Relaxed structures: Fm-3m HfO2(111) on Fm-3m ZrO2(111)

1 cell of HfO2(111) on 1 of ZrO2(111), with [01-1] along [10-1]; the film is strained by +0.9% and +0.9% in the plane and −0.9% along its normal. The learned potential PET-MAD placed the film on the substrate, for up to three pairs of terminations. DFT then relaxed up to 6 Å on each side of the interface, with the rest of the substrate held and the rest of the film rigid, and the same atoms of each slab alone.

The strained slab of Fm-3m HfO2(111) alone (7 Hf and 14 O atoms), relaxed in r2SCAN+rVV10:
21
Lattice="3.5926 0 0 -1.7963 3.1113 0 0 0 32" pbc="T T F"
O 0 0.009 6.598
Hf 1.795 1.046 7.37
O 0 2.083 8.089
O 1.796 1.047 9.489
Hf -0.001 2.083 10.215
O 0 0.01 10.931
O -0.001 2.084 12.402
Hf -0.001 0.01 13.116
O 1.796 1.047 13.829
O -0.001 0.01 15.286
Hf 1.796 1.047 16
O -0.001 2.084 16.713
O 1.795 1.047 18.17
Hf -0.001 2.084 18.884
O -0.001 0.01 19.598
O 0.001 2.084 21.065
Hf -0.002 0.004 21.779
O 1.797 1.047 22.509
O 0.001 0.011 23.908
Hf 1.799 1.042 24.628
O 0.001 2.087 25.409
